Relaxed structures: ZrPd2In

In ZrPd2In, every In atom was replaced by Mg, Al or Ga. Each began in the structure of ZrPd2In, and the atoms and the lattice relaxed within its symmetry.

ZrPd2In (Fm-3m), relaxed in MS-B86bl (VASP):
{"group": "Fm-3m", "cell": {"a": 6.578}, "sites": [["In", "4b", 0, 0, 0.5], ["Pd", "8c", 0.25, 0.25, 0.25], ["Zr", "4a", 0, 0, 0]]}

ZrPd2In (Fm-3m), relaxed in revTPSS (VASP):
{"group": "Fm-3m", "cell": {"a": 6.545}, "sites": [["In", "4b", 0, 0, 0.5], ["Pd", "8c", 0.25, 0.25, 0.25], ["Zr", "4a", 0, 0, 0]]}

ZrPd2In (Fm-3m), relaxed in HSE12 (our DFT code):
{"group": "Fm-3m", "cell": {"a": 6.57}, "sites": [["In", "4b", 0, 0, 0.5], ["Pd", "8c", 0.25, 0.25, 0.25], ["Zr", "4a", 0, 0, 0]]}

ZrPd2Mg (Fm-3m), relaxed in MS-B86bl (VASP):
{"group": "Fm-3m", "cell": {"a": 6.525}, "sites": [["Mg", "4b", 0, 0, 0.5], ["Pd", "8c", 0.25, 0.25, 0.25], ["Zr", "4a", 0, 0, 0]]}

ZrPd2Mg (Fm-3m), relaxed in revTPSS (VASP):
{"group": "Fm-3m", "cell": {"a": 6.493}, "sites": [["Mg", "4b", 0, 0, 0.5], ["Pd", "8c", 0.25, 0.25, 0.25], ["Zr", "4a", 0, 0, 0]]}

ZrPd2Mg (Fm-3m), relaxed in HSE12 (our DFT code):
{"group": "Fm-3m", "cell": {"a": 6.512}, "sites": [["Mg", "4b", 0, 0, 0.5], ["Pd", "8c", 0.25, 0.25, 0.25], ["Zr", "4a", 0, 0, 0]]}

ZrPd2Al (Fm-3m), relaxed in r2SCAN (our DFT code):
{"group": "Fm-3m", "cell": {"a": 6.423}, "sites": [["Al", "4b", 0, 0, 0.5], ["Pd", "8c", 0.25, 0.25, 0.25], ["Zr", "4a", 0, 0, 0]]}

ZrPd2Al (Fm-3m), relaxed in MS-B86bl (VASP):
{"group": "Fm-3m", "cell": {"a": 6.423}, "sites": [["Al", "4b", 0, 0, 0.5], ["Pd", "8c", 0.25, 0.25, 0.25], ["Zr", "4a", 0, 0, 0]]}

ZrPd2Al (Fm-3m), relaxed in revTPSS (VASP):
{"group": "Fm-3m", "cell": {"a": 6.397}, "sites": [["Al", "4b", 0, 0, 0.5], ["Pd", "8c", 0.25, 0.25, 0.25], ["Zr", "4a", 0, 0, 0]]}

ZrPd2Al (Fm-3m), relaxed in HSE06 (our DFT code):
{"group": "Fm-3m", "cell": {"a": 6.419}, "sites": [["Al", "4b", 0, 0, 0.5], ["Pd", "8c", 0.25, 0.25, 0.25], ["Zr", "4a", 0, 0, 0]]}

ZrPd2Al (Fm-3m), relaxed in HSE12 (our DFT code):
{"group": "Fm-3m", "cell": {"a": 6.414}, "sites": [["Al", "4b", 0, 0, 0.5], ["Pd", "8c", 0.25, 0.25, 0.25], ["Zr", "4a", 0, 0, 0]]}

ZrPd2Ga (Fm-3m), unstable to distortion according to a learned potential, relaxed in MS-B86bl (VASP):
{"group": "Fm-3m", "cell": {"a": 6.4}, "sites": [["Ga", "4b", 0, 0, 0.5], ["Pd", "8c", 0.25, 0.25, 0.25], ["Zr", "4a", 0, 0, 0]]}

ZrPd2Ga (Fm-3m), unstable to distortion according to a learned potential, relaxed in revTPSS (VASP):
{"group": "Fm-3m", "cell": {"a": 6.378}, "sites": [["Ga", "4b", 0, 0, 0.5], ["Pd", "8c", 0.25, 0.25, 0.25], ["Zr", "4a", 0, 0, 0]]}

ZrPd2Ga (Fm-3m), unstable to distortion according to a learned potential, relaxed in HSE06 (our DFT code):
{"group": "Fm-3m", "cell": {"a": 6.41}, "sites": [["Ga", "4b", 0, 0, 0.5], ["Pd", "8c", 0.25, 0.25, 0.25], ["Zr", "4a", 0, 0, 0]]}

ZrPd2Ga (Fm-3m), unstable to distortion according to a learned potential, relaxed in HSE12 (our DFT code):
{"group": "Fm-3m", "cell": {"a": 6.403}, "sites": [["Ga", "4b", 0, 0, 0.5], ["Pd", "8c", 0.25, 0.25, 0.25], ["Zr", "4a", 0, 0, 0]]}

ZrPd2Al (Fm-3m), held on the lattice of ZrPd2In, relaxed in r2SCAN (our DFT code):
{"group": "Fm-3m", "cell": {"a": 6.581}, "sites": [["Al", "4b", 0, 0, 0.5], ["Pd", "8c", 0.25, 0.25, 0.25], ["Zr", "4a", 0, 0, 0]]}

ZrPd2Al (Fm-3m), held on the lattice of ZrPd2In, relaxed in PBEsol (our DFT code):
{"group": "Fm-3m", "cell": {"a": 6.533}, "sites": [["Al", "4b", 0, 0, 0.5], ["Pd", "8c", 0.25, 0.25, 0.25], ["Zr", "4a", 0, 0, 0]]}

ZrPd2Al (Fm-3m), held on the lattice of ZrPd2In, relaxed in MS-B86bl (VASP):
{"group": "Fm-3m", "cell": {"a": 6.578}, "sites": [["Al", "4b", 0, 0, 0.5], ["Pd", "8c", 0.25, 0.25, 0.25], ["Zr", "4a", 0, 0, 0]]}

ZrPd2Al (Fm-3m), held on the lattice of ZrPd2In, relaxed in revTPSS (VASP):
{"group": "Fm-3m", "cell": {"a": 6.545}, "sites": [["Al", "4b", 0, 0, 0.5], ["Pd", "8c", 0.25, 0.25, 0.25], ["Zr", "4a", 0, 0, 0]]}

ZrPd2Al (Fm-3m), held on the lattice of ZrPd2In, relaxed in HSE06 (our DFT code):
{"group": "Fm-3m", "cell": {"a": 6.577}, "sites": [["Al", "4b", 0, 0, 0.5], ["Pd", "8c", 0.25, 0.25, 0.25], ["Zr", "4a", 0, 0, 0]]}

ZrPd2Al (Fm-3m), held on the lattice of ZrPd2In, relaxed in HSE12 (our DFT code):
{"group": "Fm-3m", "cell": {"a": 6.57}, "sites": [["Al", "4b", 0, 0, 0.5], ["Pd", "8c", 0.25, 0.25, 0.25], ["Zr", "4a", 0, 0, 0]]}
